Relaxed point defects in CaAlSi (I41md)

Each is one defect in a periodic cell, named by the atoms that it adds and removes. Nearby atoms may have rearranged, and its site needn't be the most stable one. Unless it was free, the lattice is the bulk crystal's, which may come from another functional.

One Ca vacancy (Al18Ca17Si18), relaxed in r2SCAN:
53
Lattice="6.3708 6.3708 7.3227 6.3708 -6.3708 7.3227 25.483 0 14.6454" pbc="T T T"
Ca 4.187 -2.163 3.69
Ca 4.187 2.163 3.69
Si 6.371 0 4.928
Al 8.524 0 6.089
Ca 6.371 -2.235 7.26
Ca 6.371 2.235 7.26
Si 8.503 0 8.503
Si 12.742 0 8.525
Si 8.542 -4.244 8.573
Si 8.542 4.244 8.573
Al 12.742 -2.134 9.729
Al 12.742 2.134 9.729
Ca 10.62 0 10.846
Ca 14.863 0 10.846
Ca 14.926 -4.207 11.013
Ca 14.926 4.207 11.013
Si 12.742 -2.221 12.145
Si 12.742 2.221 12.145
Si 16.929 -2.112 12.236
Si 16.929 2.112 12.236
Al 19.112 -1.708 13.419
Al 19.112 1.708 13.419
Al 14.7 -1.514 13.494
Al 14.7 1.514 13.494
Ca 16.955 -4.128 14.593
Ca 16.955 4.128 14.593
Ca 16.948 0 14.854
Ca 21.277 0 14.854
Si 19.112 -2.088 15.868
Si 23.312 -2.127 15.896
Si 19.112 2.088 15.868
Si 23.312 2.127 15.896
Al 24.002 0 16.993
Al 26.964 0 16.993
Al 23.422 -4.261 17.092
Al 23.422 4.261 17.092
Al 19.112 0 17.161
Ca 25.483 -2.267 18.474
Ca 25.483 2.267 18.474
Si 23.393 0 19.493
Si 27.574 0 19.493
Si 27.666 -4.259 19.559
Si 27.666 4.259 19.559
Al 29.7 0 20.735
Al 29.895 -4.856 20.817
Al 25.483 0 20.762
Al 29.895 4.856 20.817
Ca 27.64 -2.242 21.916
Ca 27.64 2.242 21.916
Si 29.722 0 23.149
Al 33.915 -2.109 24.415
Al 33.915 2.109 24.415
Ca 31.854 0 25.542

One Al vacancy (Al17Ca18Si18), relaxed in r2SCAN:
53
Lattice="6.3708 6.3708 7.3227 6.3708 -6.3708 7.3227 25.483 0 14.6454" pbc="T T T"
Ca 4.236 -2.114 3.67
Ca 4.236 2.114 3.67
Si 6.371 0 4.867
Al 8.505 0 6.066
Ca 6.371 -2.095 7.319
Ca 6.371 2.095 7.319
Si 8.506 0 8.522
Si 12.742 0 8.522
Si 8.504 -4.26 8.552
Si 8.504 4.26 8.552
Al 12.742 -2.082 9.786
Al 12.742 2.082 9.786
Ca 10.608 0 11
Ca 14.875 0 11
Si 16.999 -2.151 12.211
Si 12.742 -2.14 12.228
Si 12.742 2.14 12.228
Si 16.999 2.151 12.211
Al 14.869 -2.183 13.449
Al 14.869 2.183 13.449
Al 19.112 -1.884 13.452
Al 19.112 1.884 13.452
Ca 17.044 -4.334 14.605
Ca 25.483 0 14.649
Ca 17.044 4.334 14.605
Ca 16.942 0 14.664
Ca 21.283 0 14.664
Si 19.112 -2.144 15.876
Si 23.35 -2.111 15.874
Si 19.112 2.144 15.876
Si 23.35 2.111 15.874
Al 23.412 -4.242 17.095
Al 19.112 0 17.088
Al 23.324 0 17.138
Al 27.642 0 17.138
Al 23.412 4.242 17.095
Ca 21.247 -2.114 18.316
Ca 21.247 2.114 18.316
Ca 25.483 -2.059 18.405
Ca 25.483 2.059 18.405
Si 27.597 -4.22 19.534
Si 23.38 0 19.549
Si 27.586 0 19.549
Si 27.597 4.22 19.534
Al 29.719 0 20.711
Al 29.726 -4.187 20.772
Al 29.726 4.187 20.772
Ca 27.551 -2.036 21.927
Ca 27.551 2.036 21.927
Si 29.719 0 23.167
Al 33.925 -2.129 24.418
Al 33.925 2.129 24.418
Ca 31.854 0 25.59

One Si vacancy (Al18Ca18Si17), relaxed in r2SCAN:
53
Lattice="6.3708 6.3708 7.3227 6.3708 -6.3708 7.3227 25.483 0 14.6454" pbc="T T T"
Si 6.371 0 4.883
Al 8.51 0 6.105
Si 8.526 0 8.532
Si 8.501 -4.261 8.555
Si 8.501 4.261 8.555
Al 12.742 -2.025 9.673
Al 12.742 2.025 9.673
Ca 10.637 -4.229 10.978
Ca 14.846 -4.229 10.978
Ca 10.61 0 10.999
Ca 14.873 0 10.999
Ca 10.637 4.229 10.978
Ca 14.846 4.229 10.978
Si 12.742 -2.165 12.152
Si 16.982 -2.119 12.209
Si 16.982 2.119 12.209
Si 12.742 2.165 12.152
Al 14.835 -2.097 13.439
Al 14.835 2.097 13.439
Al 19.112 -1.941 13.455
Al 19.112 1.941 13.455
Ca 16.986 -4.163 14.624
Ca 21.239 -4.163 14.624
Ca 16.986 4.163 14.624
Ca 21.239 4.163 14.624
Ca 16.956 0 14.691
Ca 21.268 0 14.691
Ca 25.483 0 14.677
Si 19.112 -2.126 15.891
Si 23.353 -2.11 15.878
Si 19.112 2.126 15.891
Si 23.353 2.11 15.878
Al 23.364 -4.246 17.1
Al 19.112 0 17.09
Al 23.406 0 17.147
Al 27.56 0 17.147
Al 23.364 4.246 17.1
Ca 25.483 -2.123 18.396
Ca 25.483 2.123 18.396
Si 27.613 -4.252 19.531
Si 27.613 4.252 19.531
Si 23.409 0 19.591
Si 27.557 0 19.591
Al 29.715 0 20.75
Al 29.76 -4.274 20.762
Al 29.76 4.274 20.762
Al 25.483 0 21.032
Ca 31.854 -2.118 21.975
Ca 31.854 2.118 21.975
Si 29.698 0 23.178
Al 33.972 -2.124 24.423
Al 33.972 2.124 24.423
Ca 31.854 0 25.598
